Relaxed surfaces of Cu3SiSe4 (I-42m)

Miller indices refer to the conventional cell with roughly a = 5.5 Å, c = 10.9 Å. A slab's termination, or an adsorbate's site, needn't be the most stable one. Unless it was free, the lattice is the bulk crystal's, which may come from another functional.

A (001) slab (9 Cu, 12 Se and 3 Si atoms), relaxed in r2SCAN:
24
Lattice="5.4671 0 0 0 5.4671 0 0 0 30.6057" pbc="T T F"
Se 3.993 1.074 8.417
Cu 0 2.734 8.429
Se 1.474 4.393 8.417
Cu 2.734 2.734 9.683
Si 0 0 9.795
Se 1.321 1.357 11.172
Se 4.146 4.11 11.172
Cu 2.734 0 12.518
Cu 0 2.734 12.569
Se 4.057 1.397 13.952
Se 1.411 4.07 13.952
Cu 0 0 15.303
Si 2.734 2.734 15.303
Se 1.411 1.397 16.654
Se 4.057 4.07 16.654
Cu 0 2.734 18.037
Cu 2.734 0 18.087
Se 4.146 1.357 19.434
Se 1.321 4.11 19.434
Si 0 0 20.81
Cu 2.734 2.734 20.923
Se 1.474 1.074 22.189
Cu 0 2.734 22.176
Se 3.993 4.393 22.189

A (001) slab (9 Cu, 12 Se and 3 Si atoms), relaxed in r2SCAN with the first 8 atoms held:
24
Lattice="5.4671 0 0 0 5.4671 0 0 0 29.2134" pbc="T T F"
Cu 2.734 0 12.559
Cu 0 2.734 12.559
Se 4.139 1.328 13.951
Se 1.328 4.139 13.951
Si 0 0 15.303
Cu 2.734 2.734 15.303
Se 1.328 1.328 16.655
Se 4.139 4.139 16.655
Cu 2.734 0 7.387
Cu 0 2.734 7.387
Se 4.068 1.399 8.415
Se 1.399 4.068 8.415
Cu 0 0 9.814
Si 2.734 2.734 9.841
Se 1.409 1.409 11.13
Se 4.059 4.059 11.13
Cu 2.734 0 18.062
Cu 0 2.734 18.062
Se 4.064 1.403 19.425
Se 1.403 4.064 19.425
Cu 0 0 20.847
Si 2.734 2.734 20.84
Se 1.422 1.422 22.101
Se 4.045 4.045 22.101

A (101) slab (18 Cu, 24 Se and 6 Si atoms), relaxed in r2SCAN with the first 22 atoms held:
48
Lattice="6.7133 0 0 -2.2611 9.9867 0 0 0 28.8213" pbc="T T F"
Se 0.024 1.528 11.309
Se 2.25 6.521 11.309
Cu 4.487 0.992 11.964
Cu 0 5.986 11.964
Se 3.382 3.024 12.619
Se -1.105 8.017 12.619
Cu 1.131 2.489 13.187
Cu 3.357 7.482 13.187
Se -0.039 4.465 13.824
Se 2.187 9.458 13.824
Si 4.487 3.985 14.411
Si 0 8.979 14.411
Se 1.156 0.939 14.997
Se 3.382 5.932 14.997
Cu 5.618 0.488 15.634
Cu 1.131 5.482 15.634
Se 4.511 2.52 16.202
Se 0.024 7.514 16.202
Cu 2.261 1.985 16.858
Cu 4.487 6.978 16.858
Se 1.156 4.016 17.513
Se 3.382 9.01 17.513
Se 5.658 2.478 7.556
Se 1.253 7.052 7.599
Cu 6.104 0.361 8.127
Cu -0.689 6.629 8.698
Cu 3.79 1.689 8.754
Se 2.198 3.469 8.819
Se 4.371 8.307 8.916
Si 2.151 7.89 9.44
Si 0.071 3.022 9.484
Se 1.095 9.869 10.145
Se 5.597 4.907 10.193
Cu 3.284 4.439 10.669
Cu -1.201 9.461 10.677
Cu 5.633 3.416 18.136
Cu 1.165 8.369 18.177
Se 2.27 0.426 18.64
Se 4.363 5.396 18.67
Si 0.057 0.053 19.318
Si 2.198 4.863 19.391
Cu 3.401 1.934 20.039
Se 5.728 1.963 19.981
Se 0.977 6.757 19.953
Cu -1.454 6.922 20.136
Cu 2.828 7.848 20.643
Se 2.197 3.528 21.157
Se -1.981 8.87 21.282

A (110) slab (9 Cu, 12 Se and 3 Si atoms), relaxed in r2SCAN with the first 8 atoms held:
24
Lattice="6.7133 0 0 -2.2611 6.3211 0 0 0 23.859" pbc="T T F"
Si 0 0 10.936
Se -0.024 2.314 10.936
Cu 2.226 3.161 10.936
Se 2.265 5.564 10.936
Se -1.156 5.543 12.814
Cu 3.357 0 12.869
Se 3.331 2.382 12.923
Cu -1.131 3.161 12.869
Se 0.024 2.45 6.807
Se 2.154 5.473 6.807
Si 1.845 3.429 7.649
Cu 6.296 0.294 7.664
Se 3.361 2.361 8.924
Cu -1.017 3.124 8.878
Cu 1.168 6.227 8.878
Se -1.149 5.538 9.09
Se 0.079 2.342 14.792
Si 2.25 3.144 14.825
Se 2.274 5.458 14.792
Cu -2.079 6.193 14.967
Cu 2.816 0.049 16.114
Cu 5.355 3.653 16.114
Se 3.351 2.368 16.64
Se -1.371 5.694 17.131

A (211) slab (15 Cu, 20 Se and 5 Si atoms), relaxed in r2SCAN with the first 16 atoms held:
40
Lattice="6.7133 0 0 0.035 10.2395 0 0 0 26.9126" pbc="T T F"
Cu 5.618 5.124 11.246
Se 3.366 5.824 11.591
Cu 4.487 1.467 11.843
Se 2.238 2.251 12.162
Cu 3.392 8.05 12.44
Se 1.14 8.792 12.683
Si 2.261 4.394 13.036
Se 0.074 5.095 13.322
Cu 1.131 0.737 13.633
Se 5.593 1.438 13.977
Cu 0.035 7.32 14.229
Se 4.499 8.104 14.549
Cu 5.618 3.664 14.826
Se 3.366 4.405 15.07
Si 4.487 0.008 15.423
Se 2.3 0.709 15.709
Se 4.484 1.193 7.114
Se 2.028 3.881 8.228
Cu 6.263 1.265 8.663
Si 3.785 2.603 8.706
Cu 3.567 0.249 9.135
Se 1.26 9.976 9.058
Se 6.541 6.699 9.623
Cu 1.646 2.071 9.815
Cu 1.803 5.5 9.893
Se 5.475 2.994 10.194
Si 0.097 8.7 10.641
Se 4.638 9.451 10.964
Cu 3.579 6.57 16.208
Se 1.248 7.257 16.317
Cu 2.434 2.908 16.719
Cu 0.782 9.514 16.737
Se 0.095 3.645 16.868
Se 5.433 0.138 17.499
Si 0.24 5.765 17.815
Cu 4.999 2.556 17.874
Se 4.849 6.574 18.261
Cu 3.554 4.661 18.606
Se 3.019 2.514 18.965
Se 1.557 5.577 19.619

A (213) slab (18 Cu, 24 Se and 6 Si atoms), relaxed in r2SCAN with the first 18 atoms held:
48
Lattice="6.7133 0 0 2.2261 12.0204 0 0 0 26.0578" pbc="T T F"
Cu 7.844 8.494 10.856
Se 1.156 0.46 11.136
Cu 4.487 10.358 11.364
Se 4.448 2.267 11.65
Cu 5.618 0.203 11.873
Se 1.156 4.085 12.124
Si 2.261 2.068 12.381
Se 4.511 6.02 12.581
Cu 5.618 3.933 12.889
Se 7.869 7.92 13.169
Cu 2.261 5.798 13.397
Se 4.448 9.727 13.683
Cu 5.618 7.663 13.906
Se 7.869 11.545 14.157
Si 2.261 9.527 14.414
Se 2.285 1.459 14.614
Cu 5.618 11.392 14.922
Se 5.643 3.359 15.202
Se 5.807 9.997 6.75
Se 2.333 11.448 7.526
Se 3.552 1.319 7.987
Cu 3.925 9.768 8.149
Cu 6.182 8.319 8.189
Si 6.873 11.359 8.278
Se 6.824 3.034 8.693
Cu 1.288 1.045 8.793
Se 3.48 5.066 8.95
Cu 4.619 2.967 9.329
Se 6.688 6.715 9.69
Cu 1.296 4.657 9.804
Se 3.387 8.607 10.1
Si 4.469 6.547 10.347
Se 6.756 10.6 10.499
Cu 6.768 1.199 15.559
Se 2.192 4.99 15.68
Cu 3.454 2.886 16.214
Se 5.636 7.023 16.202
Cu 3.321 6.889 16.291
Si 6.726 4.974 16.537
Se 2.316 8.982 16.636
Cu 6.684 9.067 16.658
Cu 3.287 11.139 16.869
Se 5.544 10.966 17.409
Si 4.324 0.997 17.515
Se 6.543 0.728 17.996
Cu 1.032 2.697 18.328
Se 3.337 2.652 18.62
Se 6.628 4.669 18.714
